Relaxed structures from a DFT study of interstitial H at the coincidence interface of C54 TiSi2(001) with Ti-terminated TiN(111)

They can include metastable forms and reference structures, such as a clean host or a free molecule. Learned potentials proposed many of the starting structures, and made any amorphous part.

A slab (HN57Si84Ti118, net moment 9.8 μB), relaxed in r2SCAN with the first 59 atoms held:
260
Lattice="11.873 4.1324 0 2.3153 12.3972 0 0 0 33.44" pbc="T T F"
N 5.993 2.881 12.629
N 10.833 10.036 12.637
N 9.554 12.662 12.638
N 11.152 15.067 12.637
N 1.489 0.721 12.671
N 3.136 3.07 12.661
N 10.489 5.062 12.72
N 7.623 5.269 12.656
N 4.684 5.479 12.679
N 1.853 5.725 12.714
N 12.097 7.457 12.729
N 9.222 7.666 12.7
N 6.315 7.886 12.724
N 3.45 8.088 12.681
N 7.937 10.29 12.687
N 5.061 10.464 12.736
N 2.166 10.709 12.698
N 12.441 12.46 12.67
N 6.671 12.865 12.661
Ti 6.109 4.567 13.722
Ti 10.93 11.698 13.731
Ti 4.564 2.109 13.843
Ti 7.717 6.919 13.849
Ti 9.324 9.356 13.83
Ti 5.141 12.143 13.834
Ti 1.655 2.391 13.873
Ti 8.968 4.285 13.901
Ti 3.227 4.673 13.916
Ti 4.81 7.104 13.888
Ti 1.941 7.447 13.91
Ti 12.232 9.164 13.885
Ti 3.497 9.743 13.884
Ti 8.077 11.992 13.892
Ti 2.341 12.381 13.874
Ti 12.467 14.15 13.855
Ti 9.672 14.332 13.866
Ti 10.572 6.721 13.986
Ti 6.492 9.552 13.988
Si 6.182 6.657 16.047
Si 10.833 9.557 16.049
Si 13.532 13.508 16.039
Si 8.488 13.602 16.032
Si 1.203 1.204 16.094
Si 3.486 2.709 16.054
Si 8.522 5.519 16.061
Si 8.543 10.79 16.062
Si 3.856 11.013 16.078
Si 10.798 15.091 16.07
Ti 6.071 3.892 16.218
Si 3.765 5.577 16.19
Si 1.316 6.602 16.196
Ti 10.915 12.4 16.217
Ti 1.279 3.96 16.28
Ti 10.782 3.991 16.3
Ti 3.899 8.213 16.301
Ti 8.494 8.15 16.286
Ti 6.212 12.269 16.264
Si 6.184 9.599 16.443
Si 10.831 6.714 16.457
Ti 4.488 2.155 6.504
Ti 1.608 2.373 6.511
Ti 8.991 4.333 6.507
Ti 6.106 4.551 6.503
Ti 3.222 4.767 6.507
Ti 10.603 6.722 6.513
Ti 7.722 6.941 6.51
Ti 4.84 7.161 6.512
Ti 1.958 7.377 6.51
Ti 12.215 9.114 6.511
Ti 9.335 9.328 6.511
Ti 6.455 9.548 6.514
Ti 3.575 9.77 6.515
Ti 10.95 11.723 6.502
Ti 8.069 11.939 6.505
Ti 5.189 12.158 6.512
Ti 2.312 12.38 6.511
Ti 12.569 14.12 6.505
Ti 9.687 14.336 6.499
N 2.988 1.429 7.669
N 7.487 3.607 7.662
N 4.602 3.824 7.663
N 1.723 4.041 7.671
N 11.983 5.781 7.675
N 9.105 5.998 7.674
N 6.219 6.217 7.67
N 3.337 6.436 7.67
N 10.717 8.386 7.674
N 7.835 8.604 7.674
N 4.955 8.823 7.676
N 2.077 9.044 7.672
N 12.332 10.782 7.669
N 9.449 10.995 7.667
N 6.569 11.213 7.671
N 3.691 11.435 7.677
N 11.066 13.393 7.661
N 8.183 13.608 7.662
N 12.685 15.787 7.67
Ti 1.488 0.704 8.904
Ti 5.985 2.88 8.884
Ti 3.102 3.097 8.897
Ti 10.485 5.057 8.91
Ti 7.602 5.276 8.893
Ti 4.717 5.49 8.892
Ti 1.841 5.707 8.904
Ti 12.099 7.447 8.909
Ti 9.216 7.665 8.908
Ti 6.334 7.882 8.91
Ti 3.455 8.1 8.91
Ti 10.832 10.054 8.895
Ti 7.947 10.27 8.903
Ti 5.069 10.488 8.909
Ti 2.19 10.711 8.903
Ti 12.447 12.45 8.89
Ti 9.564 12.664 8.885
Ti 6.682 12.879 8.895
Ti 11.183 15.062 8.893
N 4.486 2.15 10.164
N 1.604 2.374 10.188
N 8.989 4.336 10.173
N 6.1 4.553 10.16
N 3.214 4.766 10.177
N 10.604 6.72 10.19
N 7.723 6.94 10.186
N 4.831 7.161 10.185
N 1.955 7.378 10.178
N 12.216 9.111 10.184
N 9.33 9.321 10.183
N 6.448 9.542 10.194
N 3.571 9.765 10.191
N 10.947 11.72 10.165
N 8.058 11.936 10.171
N 5.184 12.152 10.183
N 12.565 14.125 10.172
N 9.678 14.332 10.156
N 14.18 16.515 10.19
Ti 7.493 3.609 11.426
Ti 4.593 3.826 11.432
Ti 6.208 6.224 11.443
Ti 12.337 10.777 11.444
Ti 9.438 10.984 11.431
Ti 11.062 13.397 11.428
Ti 8.186 13.605 11.437
Ti 2.983 1.427 11.451
Ti 1.724 4.044 11.482
Ti 11.985 5.787 11.489
Ti 9.107 5.996 11.475
Ti 3.337 6.426 11.472
Ti 10.722 8.378 11.473
Ti 7.82 8.6 11.484
Ti 4.952 8.828 11.498
Ti 2.057 9.044 11.457
Ti 6.563 11.204 11.478
Ti 3.681 11.436 11.461
Ti 12.684 15.79 11.473
Ti 4.931 1.941 18.234
Ti 12.069 14.344 18.239
Si 7.37 3.344 18.291
Si 2.591 3.354 18.337
Si 4.872 4.686 18.309
Ti 7.31 6.073 18.319
Si 2.539 8.796 18.338
Ti 9.692 10.206 18.314
Si 2.579 11.589 18.325
Si 12.117 11.601 18.308
Si 9.622 12.949 18.288
Si 4.858 12.964 18.304
Si 9.638 4.722 18.386
Ti 2.556 6.072 18.39
Ti 12.092 6.054 18.428
Si 4.992 7.456 18.404
Si 9.685 7.466 18.432
Si 7.312 8.808 18.42
Si 12.009 8.81 18.395
Ti 4.902 10.229 18.406
Si 7.354 11.557 18.357
Si 4.992 3.319 20.437
Si 7.245 12.961 20.436
Si 12.006 12.965 20.439
Ti 9.651 14.345 20.441
Si 0.163 0.519 20.521
Ti 2.566 1.946 20.478
Si 2.529 4.678 20.501
Si 7.27 4.663 20.471
Ti 4.937 6.049 20.496
Ti 9.689 6.064 20.537
Si 7.339 7.444 20.511
Si 2.585 7.472 20.494
Si 12.094 7.473 20.521
Si 4.905 8.806 20.5
Si 9.658 8.836 20.512
Ti 2.545 10.207 20.483
Ti 7.313 10.213 20.509
Ti 12.065 10.226 20.488
Si 4.952 11.633 20.498
Si 9.723 11.624 20.451
Si 12.069 15.719 20.456
Si 6.121 2.626 22.604
Ti 3.77 4.001 22.602
Ti 8.522 4.011 22.598
Si 1.4 5.384 22.635
Si 6.174 5.387 22.626
Si 10.94 5.385 22.646
Si 3.706 6.747 22.593
Si 8.463 6.759 22.638
Ti 6.109 8.13 22.625
Ti 10.868 8.136 22.634
Si 3.761 9.534 22.605
Si 8.515 9.516 22.641
Si 6.068 10.88 22.59
Si 10.819 10.884 22.577
Ti 3.729 12.284 22.638
Ti 8.473 12.275 22.584
Ti 13.227 12.281 22.609
Si 6.137 13.672 22.568
Si 10.882 13.673 22.558
Si 13.187 15.029 22.626
Si 1.357 2.618 22.651
Si 3.796 2.605 24.722
Si 3.742 5.407 24.723
Si 8.514 5.394 24.735
Ti 3.729 8.129 24.728
Si 6.111 9.56 24.736
Si 10.836 9.563 24.727
Si 3.713 10.86 24.738
Si 8.431 10.893 24.742
Ti 6.125 12.28 24.693
Ti 10.864 12.28 24.698
Si 8.547 13.643 24.732
Si 10.872 14.993 24.709
Si 1.483 1.25 24.812
Ti 1.381 4.007 24.829
Ti 6.152 4.003 24.819
Ti 10.914 4.015 24.841
Si 10.858 6.747 24.762
Si 1.299 6.764 24.759
Si 6.049 6.76 24.765
Ti 8.464 8.134 24.82
Si 13.303 13.661 24.758
Ti 5.059 1.944 26.848
Ti 7.259 6.075 26.848
Si 2.765 3.149 26.874
Si 7.528 3.148 26.859
Si 4.748 4.764 26.857
Si 9.498 4.754 26.864
Ti 2.466 5.994 26.863
Ti 12.091 6.123 26.892
Si 9.833 7.403 26.895
Si 4.875 7.465 26.928
Si 2.541 8.63 26.938
Si 7.103 8.874 26.869
Si 11.858 8.945 26.852
Ti 4.862 10.222 26.885
Ti 9.607 10.216 26.882
Si 7.276 11.594 26.866
Si 11.993 11.669 26.918
Si 5.065 12.852 26.929
Si 9.733 12.911 26.897
Ti 12.136 14.352 26.856
Si 2.721 11.762 26.968
H 0.15 0.498 28.131

A slab (HN57Si84Ti118, net moment 9.8 μB), relaxed in r2SCAN with the first 59 atoms held:
260
Lattice="11.873 4.1324 0 2.3153 12.3972 0 0 0 33.44" pbc="T T F"
N 5.993 2.881 12.629
N 10.833 10.036 12.637
N 9.554 12.662 12.638
N 11.152 15.067 12.637
N 1.489 0.721 12.671
N 3.136 3.07 12.661
N 10.489 5.062 12.72
N 7.623 5.269 12.656
N 4.684 5.479 12.679
N 1.853 5.725 12.714
N 12.097 7.457 12.729
N 9.222 7.666 12.7
N 6.315 7.886 12.724
N 3.45 8.088 12.681
N 7.937 10.29 12.687
N 5.061 10.464 12.736
N 2.166 10.709 12.698
N 12.441 12.46 12.67
N 6.671 12.865 12.661
Ti 6.109 4.567 13.722
Ti 10.93 11.698 13.731
Ti 4.564 2.109 13.843
Ti 7.717 6.919 13.849
Ti 9.324 9.356 13.83
Ti 5.141 12.143 13.834
Ti 1.655 2.391 13.873
Ti 8.968 4.285 13.901
Ti 3.227 4.673 13.916
Ti 4.81 7.104 13.888
Ti 1.941 7.447 13.91
Ti 12.232 9.164 13.885
Ti 3.497 9.743 13.884
Ti 8.077 11.992 13.892
Ti 2.341 12.381 13.874
Ti 12.467 14.15 13.855
Ti 9.672 14.332 13.866
Ti 10.572 6.721 13.986
Ti 6.492 9.552 13.988
Si 6.182 6.657 16.047
Si 10.833 9.557 16.049
Si 13.532 13.508 16.039
Si 8.488 13.602 16.032
Si 1.203 1.204 16.094
Si 3.486 2.709 16.054
Si 8.522 5.519 16.061
Si 8.543 10.79 16.062
Si 3.856 11.013 16.078
Si 10.798 15.091 16.07
Ti 6.071 3.892 16.218
Si 3.765 5.577 16.19
Si 1.316 6.602 16.196
Ti 10.915 12.4 16.217
Ti 1.279 3.96 16.28
Ti 10.782 3.991 16.3
Ti 3.899 8.213 16.301
Ti 8.494 8.15 16.286
Ti 6.212 12.269 16.264
Si 6.184 9.599 16.443
Si 10.831 6.714 16.457
Ti 4.488 2.155 6.504
Ti 1.608 2.373 6.51
Ti 8.991 4.333 6.506
Ti 6.106 4.551 6.503
Ti 3.222 4.767 6.507
Ti 10.603 6.722 6.513
Ti 7.722 6.941 6.51
Ti 4.84 7.161 6.512
Ti 1.958 7.377 6.51
Ti 12.215 9.114 6.511
Ti 9.335 9.328 6.511
Ti 6.455 9.549 6.514
Ti 3.575 9.77 6.515
Ti 10.95 11.723 6.502
Ti 8.069 11.939 6.505
Ti 5.189 12.158 6.512
Ti 2.312 12.38 6.511
Ti 12.569 14.12 6.505
Ti 9.687 14.336 6.499
N 2.988 1.429 7.669
N 7.487 3.607 7.662
N 4.602 3.824 7.662
N 1.723 4.041 7.671
N 11.983 5.781 7.675
N 9.105 5.998 7.674
N 6.219 6.217 7.67
N 3.337 6.436 7.67
N 10.717 8.386 7.674
N 7.835 8.604 7.674
N 4.955 8.823 7.676
N 2.077 9.044 7.672
N 12.332 10.782 7.669
N 9.449 10.995 7.667
N 6.569 11.213 7.671
N 3.691 11.435 7.677
N 11.066 13.393 7.661
N 8.183 13.608 7.662
N 12.685 15.787 7.67
Ti 1.488 0.704 8.904
Ti 5.985 2.88 8.884
Ti 3.102 3.097 8.897
Ti 10.485 5.057 8.91
Ti 7.602 5.276 8.893
Ti 4.717 5.49 8.892
Ti 1.841 5.707 8.904
Ti 12.099 7.447 8.909
Ti 9.216 7.665 8.908
Ti 6.334 7.882 8.91
Ti 3.455 8.1 8.91
Ti 10.832 10.054 8.895
Ti 7.947 10.27 8.903
Ti 5.069 10.488 8.909
Ti 2.19 10.711 8.903
Ti 12.447 12.45 8.89
Ti 9.565 12.664 8.885
Ti 6.682 12.879 8.895
Ti 11.183 15.062 8.893
N 4.486 2.15 10.164
N 1.604 2.374 10.187
N 8.989 4.336 10.173
N 6.1 4.553 10.16
N 3.214 4.766 10.177
N 10.604 6.72 10.19
N 7.723 6.94 10.186
N 4.831 7.161 10.185
N 1.955 7.378 10.178
N 12.216 9.111 10.184
N 9.331 9.321 10.183
N 6.448 9.542 10.194
N 3.571 9.765 10.191
N 10.947 11.72 10.165
N 8.058 11.936 10.171
N 5.184 12.152 10.183
N 12.565 14.125 10.172
N 9.678 14.332 10.156
N 14.18 16.515 10.19
Ti 7.493 3.609 11.425
Ti 4.593 3.827 11.432
Ti 6.208 6.224 11.443
Ti 12.336 10.777 11.443
Ti 9.438 10.984 11.431
Ti 11.062 13.397 11.428
Ti 8.186 13.605 11.437
Ti 2.983 1.428 11.451
Ti 1.724 4.044 11.482
Ti 11.985 5.787 11.489
Ti 9.107 5.997 11.475
Ti 3.337 6.426 11.472
Ti 10.722 8.378 11.472
Ti 7.82 8.6 11.484
Ti 4.952 8.828 11.498
Ti 2.057 9.044 11.457
Ti 6.563 11.204 11.478
Ti 3.681 11.436 11.461
Ti 12.684 15.79 11.473
Ti 4.928 1.939 18.238
Ti 12.069 14.345 18.244
Si 7.367 3.338 18.304
Si 2.591 3.358 18.33
Si 4.872 4.681 18.312
Ti 7.312 6.071 18.327
Si 2.541 8.797 18.336
Ti 9.694 10.213 18.317
Si 2.577 11.588 18.322
Si 12.123 11.61 18.313
Si 4.855 12.962 18.295
Si 9.621 12.953 18.299
Si 9.638 4.72 18.39
Ti 2.562 6.077 18.381
Ti 12.09 6.055 18.418
Si 4.995 7.456 18.401
Si 9.687 7.475 18.431
Si 7.314 8.813 18.425
Si 12.013 8.824 18.39
Ti 4.903 10.229 18.403
Si 7.359 11.56 18.365
Si 5.002 3.317 20.444
Si 0.162 0.52 20.5
Ti 2.579 1.942 20.458
Si 2.54 4.679 20.478
Si 7.275 4.657 20.488
Ti 4.949 6.049 20.494
Ti 9.687 6.07 20.531
Si 7.349 7.447 20.518
Si 2.59 7.471 20.484
Si 12.082 7.479 20.494
Si 4.913 8.81 20.496
Si 9.651 8.843 20.516
Ti 2.542 10.205 20.475
Ti 7.312 10.219 20.524
Ti 12.053 10.239 20.494
Si 4.956 11.632 20.489
Si 9.728 11.628 20.473
Si 7.245 12.959 20.451
Si 11.992 12.97 20.453
Ti 9.656 14.338 20.474
Si 12.061 15.723 20.471
Si 1.365 2.622 22.564
Si 6.128 2.623 22.635
Ti 3.764 4.003 22.596
Ti 8.515 4.008 22.633
Si 1.409 5.406 22.573
Si 6.175 5.389 22.65
Si 10.923 5.373 22.62
Si 3.72 6.749 22.581
Ti 6.117 8.142 22.621
Ti 10.89 8.155 22.616
Si 3.768 9.536 22.581
Si 8.54 9.531 22.649
Si 6.064 10.912 22.614
Ti 3.714 12.272 22.606
Ti 8.472 12.262 22.601
Ti 13.238 12.287 22.599
Si 6.127 13.676 22.593
Si 13.174 14.998 22.614
Si 8.467 6.755 22.654
Si 10.821 10.908 22.656
Si 10.866 13.65 22.651
Si 1.378 1.289 24.695
Si 3.693 2.652 24.731
Ti 1.393 4.022 24.677
Si 3.844 5.408 24.729
Si 1.351 6.731 24.713
Si 10.886 6.749 24.715
Ti 3.738 8.141 24.695
Si 6.13 9.565 24.725
Si 3.7 10.881 24.721
Si 8.361 13.624 24.687
Si 10.929 15.034 24.746
Ti 10.883 3.997 24.786
Si 8.544 5.399 24.802
Si 6.074 6.787 24.766
Ti 8.506 8.148 24.82
Si 10.945 9.528 24.774
Si 8.474 10.88 24.8
Ti 6.096 12.286 24.777
Si 13.29 13.624 24.775
Ti 6.143 4.018 24.872
Ti 10.854 12.282 24.882
Si 9.544 14.392 26.583
H 6.355 4.746 26.655
Si 9.874 7.293 26.846
Si 2.641 11.524 26.837
Si 4.678 12.944 26.783
Ti 4.703 1.784 26.865
Si 2.369 3.317 26.923
Si 4.598 4.405 26.898
Si 9.504 4.698 26.939
Ti 12.056 6.016 26.858
Ti 2.635 6.068 26.858
Ti 7.367 6.309 26.866
Si 4.915 7.57 26.888
Si 12.119 8.745 26.894
Si 2.654 8.804 26.917
Si 7.145 9.007 26.857
Ti 9.704 10.068 26.906
Ti 4.924 10.271 26.862
Si 12.373 11.577 26.902
Ti 12.123 14.325 26.923
Si 7.511 11.543 26.955
Si 10.36 12.416 27.656

A slab (N57Si84Ti118, net moment 9.8 μB), relaxed in r2SCAN with the first 59 atoms held:
259
Lattice="11.873 4.1324 0 2.3153 12.3972 0 0 0 33.44" pbc="T T F"
N 5.993 2.881 12.629
N 10.833 10.036 12.637
N 9.554 12.662 12.638
N 11.152 15.067 12.637
N 1.489 0.721 12.671
N 3.136 3.07 12.661
N 10.489 5.062 12.72
N 7.623 5.269 12.656
N 4.684 5.479 12.679
N 1.853 5.725 12.714
N 12.097 7.457 12.729
N 9.222 7.666 12.7
N 6.315 7.886 12.724
N 3.45 8.088 12.681
N 7.937 10.29 12.687
N 5.061 10.464 12.736
N 2.166 10.709 12.698
N 12.441 12.46 12.67
N 6.671 12.865 12.661
Ti 6.109 4.567 13.722
Ti 10.93 11.698 13.731
Ti 4.564 2.109 13.843
Ti 7.717 6.919 13.849
Ti 9.324 9.356 13.83
Ti 5.141 12.143 13.834
Ti 1.655 2.391 13.873
Ti 8.968 4.285 13.901
Ti 3.227 4.673 13.916
Ti 4.81 7.104 13.888
Ti 1.941 7.447 13.91
Ti 12.232 9.164 13.885
Ti 3.497 9.743 13.884
Ti 8.077 11.992 13.892
Ti 2.341 12.381 13.874
Ti 12.467 14.15 13.855
Ti 9.672 14.332 13.866
Ti 10.572 6.721 13.986
Ti 6.492 9.552 13.988
Si 6.182 6.657 16.047
Si 10.833 9.557 16.049
Si 13.532 13.508 16.039
Si 8.488 13.602 16.032
Si 1.203 1.204 16.094
Si 3.486 2.709 16.054
Si 8.522 5.519 16.061
Si 8.543 10.79 16.062
Si 3.856 11.013 16.078
Si 10.798 15.091 16.07
Ti 6.071 3.892 16.218
Si 3.765 5.577 16.19
Si 1.316 6.602 16.196
Ti 10.915 12.4 16.217
Ti 1.279 3.96 16.28
Ti 10.782 3.991 16.3
Ti 3.899 8.213 16.301
Ti 8.494 8.15 16.286
Ti 6.212 12.269 16.264
Si 6.184 9.599 16.443
Si 10.831 6.714 16.457
Ti 4.488 2.155 6.504
Ti 1.608 2.373 6.51
Ti 8.99 4.333 6.507
Ti 6.106 4.551 6.503
Ti 3.222 4.767 6.507
Ti 10.603 6.722 6.513
Ti 7.722 6.941 6.51
Ti 4.84 7.161 6.512
Ti 1.958 7.377 6.51
Ti 12.215 9.114 6.511
Ti 9.335 9.328 6.511
Ti 6.455 9.549 6.514
Ti 3.575 9.77 6.515
Ti 10.95 11.723 6.502
Ti 8.069 11.939 6.505
Ti 5.189 12.158 6.512
Ti 2.312 12.38 6.511
Ti 12.569 14.12 6.505
Ti 9.687 14.336 6.499
N 2.988 1.429 7.669
N 7.487 3.607 7.662
N 4.602 3.824 7.663
N 1.723 4.041 7.671
N 11.983 5.781 7.675
N 9.105 5.998 7.674
N 6.219 6.217 7.67
N 3.337 6.436 7.67
N 10.717 8.387 7.674
N 7.835 8.604 7.674
N 4.955 8.823 7.676
N 2.077 9.044 7.672
N 12.332 10.782 7.669
N 9.449 10.995 7.667
N 6.569 11.213 7.671
N 3.691 11.435 7.677
N 11.066 13.393 7.661
N 8.183 13.608 7.662
N 12.685 15.787 7.67
Ti 1.488 0.704 8.904
Ti 5.984 2.88 8.884
Ti 3.102 3.097 8.897
Ti 10.485 5.057 8.91
Ti 7.602 5.276 8.893
Ti 4.717 5.49 8.892
Ti 1.841 5.707 8.904
Ti 12.099 7.447 8.909
Ti 9.216 7.665 8.908
Ti 6.334 7.882 8.91
Ti 3.455 8.1 8.91
Ti 10.832 10.054 8.895
Ti 7.947 10.27 8.903
Ti 5.069 10.488 8.909
Ti 2.19 10.711 8.903
Ti 12.447 12.45 8.89
Ti 9.565 12.665 8.885
Ti 6.682 12.879 8.895
Ti 11.183 15.062 8.893
N 4.486 2.151 10.164
N 1.604 2.374 10.187
N 8.989 4.336 10.173
N 6.1 4.553 10.16
N 3.214 4.766 10.177
N 10.604 6.72 10.19
N 7.723 6.94 10.186
N 4.831 7.161 10.185
N 1.955 7.378 10.178
N 12.216 9.111 10.184
N 9.331 9.321 10.183
N 6.448 9.542 10.194
N 3.571 9.765 10.191
N 10.947 11.72 10.165
N 8.058 11.936 10.171
N 5.184 12.152 10.183
N 12.565 14.125 10.172
N 9.678 14.332 10.156
N 14.18 16.515 10.19
Ti 7.493 3.609 11.425
Ti 4.593 3.827 11.432
Ti 6.208 6.224 11.443
Ti 12.336 10.777 11.443
Ti 9.438 10.984 11.431
Ti 11.062 13.397 11.428
Ti 8.186 13.605 11.437
Ti 2.983 1.428 11.451
Ti 1.724 4.044 11.482
Ti 11.985 5.787 11.489
Ti 9.107 5.997 11.475
Ti 3.337 6.426 11.472
Ti 10.722 8.378 11.472
Ti 7.82 8.6 11.484
Ti 4.952 8.829 11.498
Ti 2.057 9.044 11.457
Ti 6.563 11.204 11.478
Ti 3.681 11.436 11.461
Ti 12.684 15.79 11.473
Ti 4.928 1.938 18.237
Ti 12.07 14.345 18.242
Si 7.367 3.338 18.3
Si 2.591 3.36 18.328
Si 4.874 4.684 18.311
Ti 7.314 6.072 18.324
Si 2.54 8.796 18.335
Ti 9.694 10.211 18.323
Si 2.578 11.589 18.323
Si 12.123 11.609 18.313
Si 4.856 12.961 18.294
Si 9.621 12.951 18.299
Si 9.641 4.723 18.389
Ti 2.561 6.076 18.378
Ti 12.092 6.058 18.422
Si 4.995 7.454 18.401
Si 9.689 7.476 18.435
Si 7.314 8.811 18.424
Si 12.012 8.822 18.395
Ti 4.901 10.228 18.402
Si 7.356 11.557 18.364
Si 5 3.317 20.434
Si 7.248 12.956 20.448
Si 11.991 12.971 20.447
Si 0.162 0.52 20.506
Ti 2.574 1.945 20.452
Si 2.533 4.682 20.476
Si 7.278 4.66 20.479
Ti 4.948 6.051 20.497
Ti 9.689 6.068 20.536
Si 7.355 7.445 20.518
Si 2.59 7.468 20.481
Si 12.084 7.48 20.507
Si 4.916 8.811 20.495
Si 9.65 8.839 20.531
Ti 2.545 10.203 20.476
Ti 7.319 10.214 20.522
Ti 12.051 10.24 20.497
Si 4.956 11.631 20.487
Si 9.728 11.627 20.482
Ti 9.656 14.34 20.468
Si 12.062 15.722 20.465
Si 1.365 2.605 22.583
Si 6.13 2.631 22.625
Ti 3.765 4.008 22.583
Ti 8.518 4.011 22.62
Si 1.407 5.406 22.578
Si 6.179 5.383 22.633
Si 10.932 5.381 22.629
Si 3.72 6.76 22.585
Ti 6.122 8.137 22.615
Ti 10.89 8.15 22.639
Si 3.765 9.524 22.59
Si 6.067 10.89 22.593
Ti 3.728 12.272 22.614
Ti 8.461 12.261 22.612
Ti 13.231 12.287 22.587
Si 10.86 13.644 22.641
Si 6.123 13.685 22.567
Si 13.181 15.011 22.603
Si 8.475 6.757 22.668
Si 8.536 9.536 22.679
Si 10.813 10.899 22.662
Si 1.453 1.254 24.739
Si 3.708 2.653 24.713
Ti 1.394 4.024 24.69
Si 3.802 5.399 24.709
Si 10.93 6.725 24.748
Si 1.325 6.755 24.702
Si 6.132 6.761 24.744
Ti 3.741 8.135 24.722
Si 6.132 9.553 24.718
Si 3.712 10.874 24.727
Ti 6.099 12.279 24.703
Si 13.26 13.641 24.736
Si 8.343 13.651 24.691
Si 10.943 15.038 24.717
Ti 6.159 4.006 24.815
Ti 10.916 3.999 24.785
Si 8.564 5.375 24.811
Si 10.93 9.528 24.802
Ti 8.534 8.135 24.851
Si 8.422 10.905 24.856
Ti 10.817 12.283 24.877
Si 9.563 14.435 26.557
Si 4.859 4.793 26.838
Ti 2.621 6.146 26.819
Si 5.021 7.44 26.822
Si 2.519 8.876 26.849
Si 7.134 8.957 26.849
Si 2.684 11.56 26.843
Ti 4.732 1.934 26.873
Si 2.577 3.506 26.87
Si 9.546 4.676 26.935
Ti 12.209 6.039 26.872
Ti 7.373 6.229 26.879
Si 9.959 7.268 26.89
Si 12.134 8.779 26.915
Ti 4.872 10.128 26.876
Ti 9.662 10.092 26.918
Si 12.322 11.579 26.899
Si 4.9 12.767 26.881
Ti 12.113 14.347 26.909
Si 7.207 11.631 26.986
Si 10.323 12.461 27.648
